Relaxed surfaces of Ni3Sn4 (C2/m)

Miller indices refer to the conventional cell with roughly a = 12.2 Å, b = 4.1 Å, c = 5.2 Å, beta = 105.0°. A slab's termination, or an adsorbate's site, needn't be the most stable one. Unless it was free, the lattice is the bulk crystal's, which may come from another functional.

A (001) slab with F added as an adsorbate (FNi12Sn16), relaxed in r2SCAN with the first 14 atoms held:
29
Lattice="2.0299 6.0904 0 -8.1197 0 0 0 0 22.6771" pbc="T T F"
Sn -6.09 1.908 6.029
Sn -2.03 1.908 6.029
Ni -4.06 3.491 6.15
Ni 0 3.491 6.15
Sn -6.09 5.098 6.535
Sn -2.03 5.098 6.535
Ni -4.06 1.347 7.547
Ni 0 1.347 7.547
Sn -4.06 3.711 8.599
Sn 0 3.711 8.599
Sn -6.09 0.89 9.097
Sn -2.03 0.89 9.097
Ni -6.09 5.308 9.239
Ni -2.03 5.308 9.239
Ni 0 4.838 10.929
Ni -4.053 4.856 10.956
Sn -6.084 3.181 11.056
Sn -2.029 3.175 11.076
Sn -4.053 0.346 11.577
Sn -0.001 0.345 11.573
Ni -4.063 2.729 12.658
Ni 0.012 2.725 12.65
Sn 0.004 5.053 13.638
Sn -4.058 5.056 13.671
Ni -4.055 0.566 14.027
Ni 0.005 0.571 14.019
Sn -2.025 2.114 14.103
Sn -6.085 2.165 14.154
F -6.089 3.092 15.883

A (001) slab with F added as an adsorbate (FNi12Sn16), relaxed in r2SCAN with the first 14 atoms held:
29
Lattice="2.0299 6.0904 0 -8.1197 0 0 0 0 22.6771" pbc="T T F"
Sn -6.09 1.908 6.029
Sn -2.03 1.908 6.029
Ni -4.06 3.491 6.15
Ni 0 3.491 6.15
Sn -6.09 5.098 6.535
Sn -2.03 5.098 6.535
Ni -4.06 1.347 7.547
Ni 0 1.347 7.547
Sn -4.06 3.711 8.599
Sn 0 3.711 8.599
Sn -6.09 0.89 9.097
Sn -2.03 0.89 9.097
Ni -6.09 5.308 9.239
Ni -2.03 5.308 9.239
Ni -0.009 4.855 10.91
Ni -4.059 4.845 10.97
Sn -6.08 3.17 11.064
Sn -2.035 3.175 11.073
Sn -0.022 0.415 11.517
Sn -4.08 0.306 11.623
Ni -0.002 2.747 12.621
Ni -4.032 2.658 12.657
Sn 0.12 5.073 13.578
Sn -4.366 4.904 13.705
Ni 0.029 0.609 13.986
Ni -3.973 0.59 14.097
Sn -6.083 2.11 14.145
Sn -1.992 2.178 14.193
F -2.712 5.215 15.1
